Relaxed structures from a DFT study of these cases, among others:
- the reaction Al(acac)2* + F* + Hacac(g) → Al(acac)3* + HF(g) at the added Al atom (originally bonded to 5 F) on α-AlF3(01-12) with one added AlF3 unit
- the added Al atom (originally bonded to 5 F) carrying 2 acac (the surface has 2 F fewer) on α-AlF3(01-12) with one added AlF3 unit
- the reaction Al* + 3 F* + 3 Hacac(g) → Al(acac)3(g) + 3 HF(g) at the added Al atom (originally bonded to 5 F) on α-AlF3(01-12) with one added AlF3 unit
- the reaction Al* + 3 F* → AlF3(g) at the added Al atom (originally bonded to 5 F) on α-AlF3(01-12) with one added AlF3 unit
- the reaction Al(acac)3* → Al(acac)3(g) at the added Al atom (originally bonded to 5 F) on α-AlF3(01-12) with one added AlF3 unit
- the added Al atom (originally bonded to 5 F) carrying 3 acac (the surface has 3 F fewer) on α-AlF3(01-12) with one added AlF3 unit
- the reaction Al* + 3 F* + 3 Sn(acac)2(g) → Al(acac)3(g) + 3 SnF(acac)(g) at the added Al atom (originally bonded to 5 F) on α-AlF3(01-12) with one added AlF3 unit
- the etch reaction AlF3(s) + 3 Hacac(g) → Al(acac)3(g) + 3 HF(g) of bulk AlF3 (R-3c)

They can include metastable forms and reference structures, such as a clean host or a free molecule. Learned potentials proposed many of the starting structures, and made any amorphous part.

A slab (Al49C15F144H21O6), relaxed in r2SCAN+rVV10 with the first 56 atoms held:
235
Lattice="13.872 0 0 0.5614 13.8607 0 0 0 32.5" pbc="T T F"
F 6.68 0.451 6
F 13.616 0.451 6.001
F 3.353 3.916 6
F 10.285 3.914 6.001
F 6.958 7.379 6.001
F 13.898 7.383 6
F 3.633 10.847 6
F 10.57 10.849 6.001
F 1.965 0.369 7.363
F 8.901 0.369 7.363
F 3.991 1.794 7.396
F 10.927 1.794 7.397
F 5.574 3.834 7.363
F 12.509 3.834 7.362
F 0.663 5.26 7.395
F 7.6 5.259 7.396
F 2.246 7.3 7.363
F 9.181 7.299 7.362
F 4.272 8.725 7.396
F 11.207 8.725 7.395
F 5.854 10.765 7.363
F 12.791 10.765 7.363
F 0.944 12.19 7.396
F 7.88 12.19 7.396
Al 0.153 0.141 7.579
Al 7.089 0.141 7.579
Al 3.762 3.606 7.579
Al 10.697 3.606 7.58
Al 0.434 7.072 7.579
Al 7.37 7.071 7.579
Al 4.042 10.536 7.579
Al 10.978 10.537 7.579
Al 3.605 0.18 7.966
Al 10.541 0.18 7.967
Al 0.277 3.646 7.966
Al 7.214 3.645 7.967
Al 3.886 7.111 7.966
Al 10.822 7.111 7.965
Al 0.559 10.576 7.966
Al 7.494 10.576 7.966
F 6.93 1.913 8.076
F 13.866 1.913 8.076
F 2.002 3.298 8.083
F 8.938 3.297 8.086
F 3.603 5.378 8.076
F 10.539 5.378 8.075
F 5.611 6.763 8.085
F 12.546 6.763 8.082
F 7.211 8.843 8.075
F 14.147 8.843 8.077
F 2.283 10.227 8.084
F 9.219 10.228 8.083
F 3.883 12.308 8.076
F 10.819 12.308 8.077
F 5.891 13.693 8.084
F 12.827 13.693 8.084
F 11.079 3.342 9.417
F 4.128 3.351 9.442
F 0.814 6.806 9.416
F 7.751 6.799 9.416
F 4.424 10.254 9.412
F 11.361 10.263 9.419
F 1.075 13.754 9.457
F 8.012 13.753 9.466
F 3.316 0.613 9.611
F 10.254 0.614 9.616
F 6.9 4.053 9.617
F 13.836 4.069 9.611
F 3.562 7.529 9.614
F 10.498 7.544 9.611
F 7.175 10.995 9.614
F 14.109 11.002 9.613
F 4.573 12.397 10.844
F 5.477 0.598 10.947
F 12.41 0.611 10.945
F 0.664 2.019 10.929
F 7.614 2.006 10.949
F 2.127 4.069 10.9
F 9.062 4.07 10.851
F 4.264 5.48 10.914
F 11.203 5.493 10.872
F 5.73 7.527 10.863
F 12.665 7.542 10.864
F 7.878 8.938 10.867
F 0.945 8.951 10.867
F 2.41 10.989 10.867
F 9.347 10.983 10.873
F 11.513 12.409 10.868
Al 10.806 3.747 11.127
Al 0.545 7.216 11.124
Al 7.481 7.201 11.124
Al 4.164 10.671 11.117
Al 11.101 10.679 11.127
Al 0.288 0.277 11.218
Al 7.224 0.267 11.239
Al 3.879 3.732 11.182
Al 3.755 0.268 11.332
Al 10.689 0.285 11.347
Al 0.405 3.756 11.337
Al 4.015 7.21 11.342
Al 10.953 7.218 11.34
Al 0.695 10.679 11.34
Al 7.631 10.666 11.341
Al 7.352 3.739 11.352
F 3.49 2.023 11.62
F 10.423 2.052 11.615
F 5.605 3.415 11.613
F 12.518 3.442 11.603
F 7.099 5.511 11.601
F 14.021 5.529 11.592
F 2.258 6.902 11.619
F 9.201 6.894 11.614
F 3.769 8.977 11.605
F 10.71 8.98 11.617
F 5.874 10.338 11.613
F 12.814 10.346 11.618
F 7.385 12.408 11.634
F 14.318 12.423 11.631
F 2.576 13.783 11.589
F 9.516 13.784 11.603
F 3.601 4.163 12.923
F 10.486 4.237 12.861
F 7.164 7.665 12.863
F 14.096 7.697 12.861
F 3.844 11.139 12.858
F 10.786 11.152 12.866
F 7 0.648 13.001
F 0.077 0.674 12.977
F 0.76 3.54 13.046
F 4.691 13.781 13.033
F 11.066 0.005 13.058
F 7.792 3.526 13.059
F 11.347 6.948 13.067
F 4.412 6.975 13.063
F 8.019 10.342 13.06
F 1.088 10.378 13.065
F 4.275 2.077 14.324
F 5.749 4.174 14.321
F 2.197 0.693 14.403
F 9.112 0.673 14.428
F 11.216 2.188 14.404
F 12.628 4.195 14.429
F 0.93 5.652 14.414
F 2.386 7.621 14.427
F 9.33 7.599 14.406
F 4.555 9.078 14.429
F 11.491 9.09 14.4
F 5.996 11.04 14.433
F 12.945 11.046 14.449
F 1.264 12.504 14.406
F 8.172 12.463 14.367
Al 10.892 3.914 14.503
F 7.897 5.627 14.455
Al 7.583 7.348 14.502
Al 0.642 7.376 14.498
Al 4.259 10.812 14.491
Al 11.197 10.829 14.504
Al 4.016 3.852 14.622
Al 0.44 0.408 14.74
Al 3.909 0.395 14.809
Al 7.382 0.36 14.785
Al 10.843 0.429 14.867
Al 0.53 3.892 14.854
Al 7.46 3.865 14.88
Al 4.153 7.324 14.883
Al 11.088 7.349 14.892
Al 0.849 10.807 14.876
Al 7.783 10.782 14.871
F 5.63 0.028 15.033
F 12.586 0.053 15.018
F 0.154 2.148 15.032
F 7.115 2.117 15.049
F 2.292 3.543 15.004
F 9.284 3.57 15.118
F 3.799 5.573 15.072
F 10.75 5.561 15.135
F 5.957 7.022 15.098
F 12.89 7.046 15.1
F 0.512 9.01 15.133
F 7.451 8.983 15.121
F 2.652 10.471 15.108
F 9.585 10.468 15.114
F 4.107 12.465 15.125
F 11.059 12.463 15.139
F 4.362 3.422 16.323
O 7.664 0.049 16.549
O 0.851 0.251 16.515
F 10.662 0.833 16.497
F 0.291 4.299 16.474
F 7.188 4.258 16.495
F 3.889 7.728 16.499
F 10.812 7.772 16.487
F 7.469 11.094 16.495
F 0.593 11.158 16.503
O 3.738 0.748 16.693
H 6.035 12.638 17.155
H 10.443 12.669 17.383
C 4.141 13.546 17.532
C 1.624 13.524 17.595
C 8.185 0.044 17.696
Al 4.24 2.494 17.767
H 9 11.844 17.964
C 5.38 12.866 17.997
C 2.932 13.109 17.985
O 5.823 1.798 18.063
H 13.871 2.358 18.088
C 9.607 12.746 18.075
H 13.443 13.702 18.139
O 2.573 2.296 18.404
H 4.173 6.786 18.467
H 5.14 11.943 18.521
H 14.207 12.142 18.506
C 14.351 13.225 18.503
C 7.97 1.067 18.649
C 6.919 1.957 18.745
O 4.477 4.032 18.747
H 5.965 13.512 18.653
C 1.778 3.242 18.81
H 2.964 12.351 18.758
C 0.359 2.842 18.996
H 6.986 4.017 19.13
C 2.211 4.527 19.094
C 3.566 4.872 19.071
H 9.978 12.83 19.093
H 13.598 3.697 19.217
H 8.726 1.143 19.419
H 1.481 5.271 19.375
C 4.02 6.246 19.409
H 0.707 13.537 19.523
C 7.017 3.091 19.709
H 0.3 2.119 19.815
H 4.978 6.206 19.928
H 3.283 6.789 19.997
H 7.946 3.046 20.272
H 6.165 3.112 20.389

A slab (Al49C15F144H21O6), relaxed in r2SCAN+rVV10 with the first 56 atoms held:
235
Lattice="13.872 0 0 0.5614 13.8607 0 0 0 32.5" pbc="T T F"
F 6.68 0.451 6
F 13.616 0.451 6.001
F 3.353 3.916 6
F 10.285 3.914 6.001
F 6.958 7.379 6.001
F 13.898 7.383 6
F 3.633 10.847 6
F 10.57 10.849 6.001
F 1.965 0.369 7.363
F 8.901 0.369 7.363
F 3.991 1.794 7.396
F 10.927 1.794 7.397
F 5.574 3.834 7.363
F 12.509 3.834 7.362
F 0.663 5.26 7.395
F 7.6 5.259 7.396
F 2.246 7.3 7.363
F 9.181 7.299 7.362
F 4.272 8.725 7.396
F 11.207 8.725 7.395
F 5.854 10.765 7.363
F 12.791 10.765 7.363
F 0.944 12.19 7.396
F 7.88 12.19 7.396
Al 0.153 0.141 7.579
Al 7.089 0.141 7.579
Al 3.762 3.606 7.579
Al 10.697 3.606 7.58
Al 0.434 7.072 7.579
Al 7.37 7.071 7.579
Al 4.042 10.536 7.579
Al 10.978 10.537 7.579
Al 3.605 0.18 7.966
Al 10.541 0.18 7.967
Al 0.277 3.646 7.966
Al 7.214 3.645 7.967
Al 3.886 7.111 7.966
Al 10.822 7.111 7.965
Al 0.559 10.576 7.966
Al 7.494 10.576 7.966
F 6.93 1.913 8.076
F 13.866 1.913 8.076
F 2.002 3.298 8.083
F 8.938 3.297 8.086
F 3.603 5.378 8.076
F 10.539 5.378 8.075
F 5.611 6.763 8.085
F 12.546 6.763 8.082
F 7.211 8.843 8.075
F 14.147 8.843 8.077
F 2.283 10.227 8.084
F 9.219 10.228 8.083
F 3.883 12.308 8.076
F 10.819 12.308 8.077
F 5.891 13.693 8.084
F 12.827 13.693 8.084
F 11.081 3.339 9.413
F 0.813 6.805 9.415
F 7.75 6.799 9.415
F 4.427 10.252 9.408
F 11.36 10.263 9.419
F 4.119 3.358 9.462
F 1.079 13.751 9.454
F 8.013 13.753 9.465
F 3.31 0.621 9.608
F 10.252 0.613 9.615
F 6.894 4.052 9.616
F 13.846 4.074 9.611
F 3.565 7.519 9.618
F 10.496 7.546 9.61
F 7.177 10.997 9.613
F 14.107 11.008 9.611
F 9.059 4.066 10.842
F 4.573 12.4 10.837
F 5.477 0.599 10.937
F 12.411 0.61 10.939
F 0.666 2.018 10.914
F 7.615 2.005 10.948
F 2.134 4.072 10.935
F 4.261 5.474 10.945
F 11.202 5.493 10.866
F 5.728 7.524 10.867
F 12.663 7.541 10.858
F 7.878 8.94 10.861
F 0.945 8.954 10.856
F 2.411 10.99 10.858
F 9.349 10.985 10.877
F 11.512 12.409 10.865
Al 10.804 3.746 11.121
Al 0.543 7.217 11.122
Al 7.481 7.202 11.124
Al 4.165 10.67 11.109
Al 11.103 10.678 11.129
Al 0.288 0.279 11.212
Al 7.224 0.268 11.24
Al 3.882 3.73 11.223
Al 3.756 0.272 11.32
Al 10.689 0.283 11.345
Al 7.351 3.74 11.348
Al 0.407 3.755 11.335
Al 10.953 7.218 11.339
Al 0.696 10.68 11.335
Al 7.632 10.666 11.341
Al 4.014 7.207 11.352
F 3.492 2.018 11.638
F 10.426 2.051 11.612
F 5.611 3.409 11.623
F 12.518 3.441 11.593
F 7.1 5.511 11.597
F 14.019 5.528 11.594
F 2.254 6.907 11.621
F 9.201 6.896 11.613
F 3.77 8.977 11.603
F 10.711 8.98 11.617
F 5.874 10.341 11.61
F 12.816 10.348 11.617
F 7.383 12.41 11.632
F 14.322 12.426 11.63
F 2.578 13.784 11.591
F 9.516 13.786 11.607
F 10.47 4.239 12.846
F 3.846 11.15 12.844
F 7.169 7.675 12.86
F 14.09 7.718 12.85
F 10.796 11.153 12.87
F 0.073 0.687 12.972
F 6.987 0.652 13.003
F 0.769 3.503 13.035
F 3.64 4.123 12.991
F 4.707 13.801 13.026
F 7.77 3.523 13.057
F 11.347 6.947 13.065
F 4.407 6.955 13.069
F 8.018 10.34 13.058
F 1.09 10.381 13.059
F 11.638 13.857 13.053
F 12.629 4.188 14.338
F 0.938 5.655 14.32
F 2.193 0.689 14.394
F 9.119 0.665 14.403
F 11.226 2.183 14.392
F 5.736 4.146 14.428
F 7.894 5.625 14.401
F 2.389 7.622 14.424
F 9.337 7.588 14.424
F 4.573 9.067 14.356
F 11.497 9.089 14.403
F 5.998 11.036 14.449
F 1.264 12.505 14.398
F 8.16 12.461 14.35
F 4.261 2.073 14.485
Al 10.902 3.911 14.479
Al 7.588 7.346 14.498
Al 0.648 7.374 14.482
Al 4.265 10.785 14.466
Al 11.203 10.828 14.509
F 12.952 11.048 14.467
Al 0.434 0.416 14.727
Al 4.001 3.863 14.741
Al 3.902 0.354 14.785
Al 7.386 0.36 14.786
Al 0.519 3.913 14.819
Al 10.84 0.426 14.858
Al 7.48 3.869 14.876
Al 4.159 7.337 14.891
Al 11.101 7.343 14.895
Al 0.86 10.802 14.87
Al 7.791 10.782 14.874
F 12.589 0.053 15.017
F 2.266 3.565 15.023
F 5.624 0.025 15.053
F 7.153 2.119 15.056
F 0.161 2.156 15.061
F 9.299 3.565 15.092
F 10.773 5.549 15.134
F 3.798 5.595 15.122
F 5.965 7.019 15.097
F 12.903 7.037 15.091
F 0.512 9.011 15.123
F 7.458 8.983 15.116
F 2.662 10.45 15.089
F 9.59 10.468 15.11
F 4.095 12.443 15.088
F 11.062 12.462 15.149
F 0.204 4.429 16.39
O 0.855 0.209 16.509
F 10.675 0.842 16.487
F 4.238 3.48 16.511
F 7.284 4.329 16.484
F 3.906 7.831 16.474
F 10.835 7.765 16.492
F 7.489 11.091 16.502
F 0.641 11.162 16.505
O 8.286 13.845 16.515
O 3.654 0.61 16.693
H 5.933 12.422 17.099
C 4.078 13.38 17.526
O 5.889 1.938 17.592
H 10.504 12.799 17.578
C 1.57 13.415 17.556
C 8.2 0.134 17.677
Al 4.108 2.143 17.676
H 13.617 2.393 17.941
H 13.347 13.395 17.929
O 2.368 2.671 17.969
C 5.344 12.748 17.961
C 2.867 12.946 17.96
H 9.044 11.953 18.08
C 9.61 12.88 18.196
C 6.874 2.131 18.4
C 14.275 13.166 18.449
C 7.94 1.249 18.497
H 13.989 3.97 18.537
H 5.975 13.47 18.485
H 6.78 4.207 18.643
H 5.156 11.887 18.6
H 2.876 12.158 18.701
C 0.169 2.914 18.803
H 14.278 12.132 18.788
C 1.589 2.514 18.97
H 9.895 13.026 19.236
H 8.612 1.392 19.332
C 6.813 3.328 19.291
H 14.372 13.81 19.33
O 4.213 1.591 19.427
H 13.456 2.708 19.696
H 5.901 3.309 19.892
H 7.677 3.399 19.948
C 2.028 1.976 20.192
C 3.328 1.539 20.362
H 1.329 1.896 21.011
H 4.682 13.778 21.467
C 3.802 0.948 21.647
H 4.685 1.492 21.99
H 3.036 0.964 22.418

A slab (Al49C15F144H21O6), relaxed in r2SCAN+rVV10 with the first 56 atoms held:
235
Lattice="13.872 0 0 0.5614 13.8607 0 0 0 32.5" pbc="T T F"
F 6.68 0.451 6
F 13.616 0.451 6.001
F 3.353 3.916 6
F 10.285 3.914 6.001
F 6.958 7.379 6.001
F 13.898 7.383 6
F 3.633 10.847 6
F 10.57 10.849 6.001
F 1.965 0.369 7.363
F 8.901 0.369 7.363
F 3.991 1.794 7.396
F 10.927 1.794 7.397
F 5.574 3.834 7.363
F 12.509 3.834 7.362
F 0.663 5.26 7.395
F 7.6 5.259 7.396
F 2.246 7.3 7.363
F 9.181 7.299 7.362
F 4.272 8.725 7.396
F 11.207 8.725 7.395
F 5.854 10.765 7.363
F 12.791 10.765 7.363
F 0.944 12.19 7.396
F 7.88 12.19 7.396
Al 0.153 0.141 7.579
Al 7.089 0.141 7.579
Al 3.762 3.606 7.579
Al 10.697 3.606 7.58
Al 0.434 7.072 7.579
Al 7.37 7.071 7.579
Al 4.042 10.536 7.579
Al 10.978 10.537 7.579
Al 3.605 0.18 7.966
Al 10.541 0.18 7.967
Al 0.277 3.646 7.966
Al 7.214 3.645 7.967
Al 3.886 7.111 7.966
Al 10.822 7.111 7.965
Al 0.559 10.576 7.966
Al 7.494 10.576 7.966
F 6.93 1.913 8.076
F 13.866 1.913 8.076
F 2.002 3.298 8.083
F 8.938 3.297 8.086
F 3.603 5.378 8.076
F 10.539 5.378 8.075
F 5.611 6.763 8.085
F 12.546 6.763 8.082
F 7.211 8.843 8.075
F 14.147 8.843 8.077
F 2.283 10.227 8.084
F 9.219 10.228 8.083
F 3.883 12.308 8.076
F 10.819 12.308 8.077
F 5.891 13.693 8.084
F 12.827 13.693 8.084
F 11.078 3.34 9.416
F 0.812 6.804 9.416
F 7.752 6.806 9.421
F 4.429 10.254 9.411
F 11.356 10.27 9.423
F 8.038 13.726 9.415
F 4.123 3.356 9.46
F 1.068 13.754 9.465
F 3.299 0.602 9.613
F 10.25 0.607 9.62
F 6.897 4.078 9.61
F 13.847 4.065 9.614
F 3.571 7.516 9.619
F 10.501 7.541 9.613
F 7.178 11.006 9.613
F 14.11 11 9.613
F 5.469 0.591 10.863
F 0.665 2.01 10.929
F 7.617 2.014 10.861
F 2.138 4.064 10.928
F 9.063 4.073 10.851
F 4.271 5.47 10.946
F 11.203 5.492 10.877
F 5.735 7.523 10.871
F 12.665 7.539 10.869
F 0.945 8.946 10.86
F 7.883 8.951 10.873
F 2.412 10.984 10.863
F 9.347 10.997 10.878
F 4.576 12.394 10.852
F 11.495 12.416 10.889
F 12.401 0.603 10.966
Al 7.214 0.28 11.125
Al 10.81 3.748 11.126
Al 0.548 7.211 11.127
Al 7.484 7.208 11.133
Al 4.163 10.666 11.118
Al 11.101 10.677 11.136
Al 0.287 0.272 11.234
Al 3.884 3.725 11.223
Al 3.755 0.262 11.34
Al 0.412 3.748 11.341
Al 7.354 3.745 11.337
Al 10.955 7.217 11.347
Al 0.697 10.672 11.342
Al 7.632 10.68 11.34
Al 10.681 0.288 11.359
Al 4.019 7.202 11.355
F 3.504 2.009 11.633
F 10.416 2.054 11.614
F 5.621 3.397 11.609
F 12.519 3.435 11.596
F 7.106 5.511 11.613
F 14.022 5.521 11.591
F 2.261 6.899 11.621
F 9.202 6.898 11.617
F 3.777 8.972 11.603
F 10.705 8.98 11.618
F 5.881 10.348 11.613
F 12.812 10.345 11.614
F 7.387 12.441 11.616
F 14.319 12.415 11.63
F 2.581 13.775 11.608
F 9.485 13.816 11.603
F 6.918 0.755 12.868
F 10.479 4.222 12.858
F 7.178 7.701 12.866
F 14.101 7.699 12.858
F 3.851 11.129 12.855
F 10.788 11.142 12.877
F 0.055 0.664 12.986
F 0.777 3.511 13.039
F 7.774 3.459 13.047
F 3.644 4.117 12.98
F 4.76 13.797 13.043
F 11 0.017 13.088
F 11.338 6.947 13.075
F 4.421 6.97 13.072
F 1.09 10.365 13.059
F 8.022 10.409 13.067
F 2.195 0.669 14.337
F 7.895 5.628 14.326
F 4.289 2.058 14.405
F 5.762 4.119 14.374
F 12.631 4.168 14.356
F 0.941 5.643 14.354
F 2.398 7.611 14.439
F 4.576 9.065 14.416
F 11.483 9.081 14.427
F 6.009 11.035 14.433
F 12.943 11.037 14.438
F 1.251 12.488 14.389
F 8.164 12.548 14.411
Al 7.31 0.437 14.512
F 9.051 0.648 14.511
F 11.192 2.163 14.459
Al 10.907 3.901 14.496
Al 0.655 7.362 14.495
Al 7.591 7.352 14.504
F 9.335 7.588 14.452
Al 4.262 10.788 14.487
Al 11.202 10.819 14.518
Al 4.02 3.825 14.735
Al 0.45 0.397 14.759
Al 3.885 0.378 14.85
Al 0.534 3.887 14.837
Al 10.839 0.398 14.92
Al 7.479 3.896 14.863
Al 4.165 7.314 14.9
Al 11.104 7.333 14.915
Al 0.851 10.799 14.88
Al 7.78 10.797 14.889
F 12.577 0.052 15.038
F 0.157 2.144 15.04
F 2.283 3.547 15.031
F 5.701 0.064 15.103
F 7.173 2.085 15.127
F 9.285 3.566 15.082
F 10.77 5.539 15.144
F 3.821 5.572 15.09
F 5.98 7.016 15.106
F 12.902 7.027 15.094
F 0.512 8.999 15.122
F 7.458 9.002 15.127
F 2.655 10.454 15.098
F 9.571 10.482 15.096
F 4.132 12.435 15.099
F 11.05 12.448 15.156
F 4.346 3.462 16.441
F 0.22 4.379 16.415
F 7.3 4.406 16.448
O 0.898 0.214 16.49
F 10.587 0.775 16.541
F 10.839 7.744 16.512
F 3.913 7.755 16.502
F 0.583 11.146 16.5
F 7.5 11.211 16.491
O 3.663 0.623 16.627
H 5.815 12.361 17.371
C 1.609 13.546 17.621
C 4.098 13.596 17.587
H 8.463 1.31 17.675
O 5.989 2.36 17.918
H 8.482 3.047 17.886
H 13.37 13.592 17.947
H 13.831 2.478 18.062
O 2.448 2.772 18.096
Al 4.264 2.898 18.148
C 5.364 13.018 18.122
C 2.888 13.214 18.122
H 6.097 13.802 18.306
C 8.279 2.106 18.402
C 14.275 13.268 18.457
H 14.216 12.196 18.647
C 1.66 3.589 18.687
H 3.994 7.228 18.729
C 6.856 2.106 18.829
O 4.39 4.551 18.841
C 0.26 3.118 18.888
H 13.435 3.946 18.988
H 5.202 12.439 19.029
H 2.914 12.605 19.016
H 8.962 1.966 19.236
C 2.066 4.835 19.186
C 3.387 5.278 19.2
H 14.369 13.776 19.419
H 1.303 5.496 19.57
C 3.728 6.662 19.629
O 4.179 1.919 19.727
H 0.24 2.529 19.812
C 6.493 1.797 20.144
H 2.896 7.158 20.123
H 4.605 6.644 20.277
C 5.157 1.656 20.512
H 7.267 1.57 20.862
H 4.189 0.231 21.741
C 4.777 1.143 21.862
H 4.13 1.872 22.354
H 5.642 0.938 22.488

A slab (Al49C15F144H21O6), relaxed in r2SCAN+rVV10 with the first 56 atoms held:
235
Lattice="13.872 0 0 0.5614 13.8607 0 0 0 32.5" pbc="T T F"
F 6.68 0.451 6
F 13.616 0.451 6.001
F 3.353 3.916 6
F 10.285 3.914 6.001
F 6.958 7.379 6.001
F 13.898 7.383 6
F 3.633 10.847 6
F 10.57 10.849 6.001
F 1.965 0.369 7.363
F 8.901 0.369 7.363
F 3.991 1.794 7.396
F 10.927 1.794 7.397
F 5.574 3.834 7.363
F 12.509 3.834 7.362
F 0.663 5.26 7.395
F 7.6 5.259 7.396
F 2.246 7.3 7.363
F 9.181 7.299 7.362
F 4.272 8.725 7.396
F 11.207 8.725 7.395
F 5.854 10.765 7.363
F 12.791 10.765 7.363
F 0.944 12.19 7.396
F 7.88 12.19 7.396
Al 0.153 0.141 7.579
Al 7.089 0.141 7.579
Al 3.762 3.606 7.579
Al 10.697 3.606 7.58
Al 0.434 7.072 7.579
Al 7.37 7.071 7.579
Al 4.042 10.536 7.579
Al 10.978 10.537 7.579
Al 3.605 0.18 7.966
Al 10.541 0.18 7.967
Al 0.277 3.646 7.966
Al 7.214 3.645 7.967
Al 3.886 7.111 7.966
Al 10.822 7.111 7.965
Al 0.559 10.576 7.966
Al 7.494 10.576 7.966
F 6.93 1.913 8.076
F 13.866 1.913 8.076
F 2.002 3.298 8.083
F 8.938 3.297 8.086
F 3.603 5.378 8.076
F 10.539 5.378 8.075
F 5.611 6.763 8.085
F 12.546 6.763 8.082
F 7.211 8.843 8.075
F 14.147 8.843 8.077
F 2.283 10.227 8.084
F 9.219 10.228 8.083
F 3.883 12.308 8.076
F 10.819 12.308 8.077
F 5.891 13.693 8.084
F 12.827 13.693 8.084
F 11.078 3.341 9.416
F 0.812 6.804 9.416
F 7.752 6.806 9.421
F 4.429 10.254 9.411
F 11.356 10.271 9.423
F 8.038 13.726 9.415
F 4.123 3.356 9.46
F 1.068 13.754 9.465
F 3.299 0.602 9.613
F 10.25 0.607 9.62
F 6.896 4.078 9.61
F 13.847 4.065 9.613
F 3.571 7.516 9.619
F 10.501 7.541 9.613
F 7.178 11.006 9.613
F 14.109 11 9.612
F 5.469 0.591 10.863
F 0.664 2.01 10.929
F 7.617 2.015 10.86
F 2.138 4.064 10.928
F 9.063 4.073 10.851
F 4.271 5.471 10.947
F 11.203 5.492 10.878
F 5.735 7.524 10.871
F 12.664 7.539 10.87
F 0.945 8.947 10.859
F 7.883 8.951 10.872
F 2.412 10.984 10.862
F 9.347 10.997 10.877
F 4.575 12.394 10.852
F 11.495 12.416 10.89
F 12.4 0.603 10.966
Al 7.213 0.28 11.124
Al 10.81 3.748 11.126
Al 0.548 7.211 11.128
Al 7.484 7.208 11.132
Al 4.163 10.666 11.118
Al 11.101 10.677 11.136
Al 0.287 0.272 11.234
Al 3.884 3.725 11.223
Al 3.755 0.262 11.34
Al 0.412 3.748 11.341
Al 7.354 3.745 11.337
Al 10.955 7.218 11.347
Al 0.697 10.672 11.341
Al 7.632 10.68 11.34
Al 10.681 0.289 11.36
Al 4.02 7.202 11.355
F 3.504 2.009 11.633
F 10.415 2.054 11.614
F 5.621 3.397 11.609
F 12.52 3.435 11.595
F 7.106 5.511 11.613
F 14.022 5.521 11.592
F 2.261 6.899 11.621
F 9.202 6.898 11.617
F 3.777 8.973 11.603
F 10.705 8.981 11.618
F 5.881 10.349 11.612
F 12.812 10.345 11.614
F 7.387 12.442 11.616
F 14.319 12.416 11.63
F 2.581 13.775 11.608
F 9.485 13.817 11.603
F 6.917 0.756 12.867
F 10.479 4.222 12.858
F 7.178 7.702 12.866
F 14.102 7.699 12.858
F 3.849 11.129 12.854
F 10.787 11.141 12.877
F 0.055 0.665 12.986
F 0.778 3.51 13.039
F 7.774 3.459 13.046
F 3.644 4.117 12.98
F 4.76 13.797 13.043
F 10.999 0.018 13.089
F 11.336 6.949 13.077
F 4.422 6.972 13.072
F 1.09 10.365 13.058
F 8.023 10.409 13.066
F 2.195 0.669 14.336
F 7.895 5.628 14.323
F 4.289 2.059 14.406
F 5.762 4.12 14.373
F 12.632 4.168 14.353
F 0.942 5.643 14.352
F 2.399 7.612 14.439
F 4.576 9.066 14.42
F 11.481 9.081 14.43
F 6.009 11.037 14.426
F 12.943 11.037 14.437
F 1.25 12.488 14.388
F 8.163 12.549 14.409
Al 7.31 0.438 14.511
F 9.05 0.648 14.513
F 11.192 2.164 14.46
Al 10.908 3.901 14.496
Al 0.655 7.363 14.495
Al 7.59 7.352 14.504
F 9.335 7.587 14.46
Al 4.262 10.789 14.487
Al 11.201 10.819 14.519
Al 4.02 3.825 14.735
Al 0.45 0.397 14.759
Al 0.534 3.888 14.836
Al 3.884 0.378 14.85
Al 10.839 0.399 14.921
Al 7.479 3.896 14.862
Al 4.165 7.315 14.901
Al 11.105 7.332 14.918
Al 0.85 10.8 14.88
Al 7.778 10.798 14.886
F 12.577 0.052 15.038
F 0.157 2.145 15.04
F 2.283 3.547 15.032
F 5.701 0.065 15.104
F 7.172 2.086 15.127
F 9.285 3.567 15.081
F 10.772 5.537 15.145
F 3.82 5.572 15.089
F 5.98 7.016 15.107
F 12.903 7.027 15.093
F 0.512 8.999 15.122
F 7.456 9.003 15.124
F 2.654 10.455 15.097
F 9.569 10.484 15.097
F 4.133 12.435 15.101
F 11.05 12.448 15.157
F 4.348 3.466 16.441
F 0.217 4.382 16.413
F 7.301 4.408 16.447
O 0.898 0.214 16.489
F 10.588 0.776 16.542
F 10.847 7.738 16.517
F 3.911 7.753 16.504
F 0.582 11.146 16.5
F 7.492 11.215 16.487
O 3.661 0.624 16.627
H 5.812 12.366 17.381
C 1.607 13.552 17.623
C 4.096 13.603 17.591
H 8.457 1.311 17.676
O 5.989 2.369 17.922
H 8.485 3.047 17.886
H 13.369 13.616 17.952
H 13.833 2.482 18.059
O 2.45 2.78 18.096
C 5.361 13.028 18.129
C 2.885 13.225 18.128
Al 4.265 2.911 18.15
H 6.094 13.813 18.31
C 8.279 2.108 18.403
C 14.271 13.278 18.458
H 14.202 12.204 18.634
C 1.66 3.596 18.686
H 3.985 7.241 18.729
C 6.856 2.113 18.832
O 4.386 4.566 18.838
C 0.26 3.121 18.886
H 13.434 3.948 18.987
H 5.199 12.454 19.039
H 2.91 12.622 19.026
H 8.962 1.965 19.236
C 2.062 4.843 19.184
C 3.382 5.29 19.198
H 14.371 13.773 19.426
H 1.297 5.502 19.567
C 3.719 6.675 19.628
O 4.179 1.937 19.733
H 0.241 2.53 19.809
C 6.493 1.809 20.148
H 2.885 7.168 20.122
H 4.595 6.658 20.277
C 5.158 1.672 20.517
H 7.267 1.581 20.866
H 4.189 0.251 21.75
C 4.777 1.164 21.87
H 4.13 1.895 22.359
H 5.642 0.959 22.496
